Relaxed crystal structures

LiMn2O4 (Fd-3m), relaxed in PBE:
{"group": "Fd-3m", "origin": 2, "cell": {"a": 8.145}, "sites": [["Li", "8a", 0.125, 0.125, 0.125], ["Mn", "16d", 0.5, 0.5, 0.5], ["O", "32e", 0.263, 0.263, 0.263]]}

Na3Mn2Si2O8 (P1), relaxed in PBE:
{"group": "P1", "cell": {"a": 7.487, "b": 5.322, "c": 5.251, "alpha": 90.27, "beta": 90.16, "gamma": 90.19}, "sites": [["Mn", "1a", 0.128, 0.8175, 0], ["Mn", "1a", 0.6345, 0.2113, 0.5098], ["Si", "1a", 0.3811, 0.3167, 0.0144], ["Si", "1a", 0.8787, 0.7015, 0.5153], ["Na", "1a", 0.1129, 0.2052, 0.4951], ["Na", "1a", 0.6426, 0.8211, 0.9948], ["Na", "1a", 0.3807, 0.7058, 0.4846], ["O", "1a", 0.0647, 0.7829, 0.3647], ["O", "1a", 0.5629, 0.2303, 0.8655], ["O", "1a", 0.9109, 0.7688, 0.8177], ["O", "1a", 0.4044, 0.273, 0.3263], ["O", "1a", 0.2071, 0.1564, 0.912], ["O", "1a", 0.6942, 0.8497, 0.4259], ["O", "1a", 0.3526, 0.6235, 0.9652], ["O", "1a", 0.8494, 0.3998, 0.4701]]}

K3Mn2Si2O8 (P2), relaxed in PBE:
{"group": "P2", "cell": {"a": 5.686, "b": 7.415, "c": 5.693, "beta": 90.95}, "sites": [["K", "1a", 0, 0, 0], ["K", "1b", 0, 0.2887, 0.5], ["K", "1c", 0.5, 0.7175, 0], ["Mn", "1b", 0, 0.7547, 0.5], ["Mn", "1c", 0.5, 0.252, 0], ["Si", "1a", 0, 0.485, 0], ["Si", "1d", 0.5, 0.0201, 0.5], ["O", "2e", 0.0934, 0.6087, 0.7844], ["O", "2e", 0.2137, 0.3498, 0.0985], ["O", "2e", 0.28, 0.9035, 0.3878], ["O", "2e", 0.3888, 0.1451, 0.7167]]}

Rb3Mn2Ge2O8 (P1), relaxed in PBE:
{"group": "P1", "cell": {"a": 8.476, "b": 5.775, "c": 5.657, "alpha": 88.24, "beta": 89.59, "gamma": 91.44}, "sites": [["Mn", "1a", 0.128, 0.8175, 0], ["Mn", "1a", 0.6303, 0.2864, 0.4692], ["Ge", "1a", 0.3783, 0.3195, 0.9685], ["Ge", "1a", 0.8799, 0.7761, 0.5103], ["Rb", "1a", 0.0952, 0.3043, 0.4466], ["Rb", "1a", 0.653, 0.8083, 0.0102], ["Rb", "1a", 0.374, 0.8035, 0.5052], ["O", "1a", 0.048, 0.8397, 0.327], ["O", "1a", 0.5135, 0.3965, 0.7288], ["O", "1a", 0.9477, 0.7451, 0.8037], ["O", "1a", 0.4766, 0.2079, 0.2255], ["O", "1a", 0.2385, 0.1077, 0.8742], ["O", "1a", 0.7274, -0.0173, 0.4899], ["O", "1a", 0.2986, 0.5935, 0.0389], ["O", "1a", 0.795, 0.508, 0.4142]]}

La4Mn3HfO12 (P-1), relaxed in PBE:
{"group": "P-1", "cell": {"a": 5.636, "b": 5.96, "c": 7.882, "alpha": 91.2, "beta": 89.83, "gamma": 90.41}, "sites": [["Hf", "1d", 0.5, 0, 0], ["Mn", "1c", 0, 0.5, 0], ["Mn", "1f", 0.5, 0, 0.5], ["Mn", "1g", 0, 0.5, 0.5], ["La", "2i", 0.9871, 0.0685, 0.2583], ["La", "2i", 0.511, 0.5552, 0.2597], ["O", "2i", 0.0915, 0.4716, 0.2605], ["O", "2i", 0.409, 0.9719, 0.2576], ["O", "2i", 0.6897, 0.2965, 0.0523], ["O", "2i", 0.8006, 0.8126, 0.0474], ["O", "2i", 0.7169, 0.3217, 0.4534], ["O", "2i", 0.778, 0.8222, 0.4542]]}
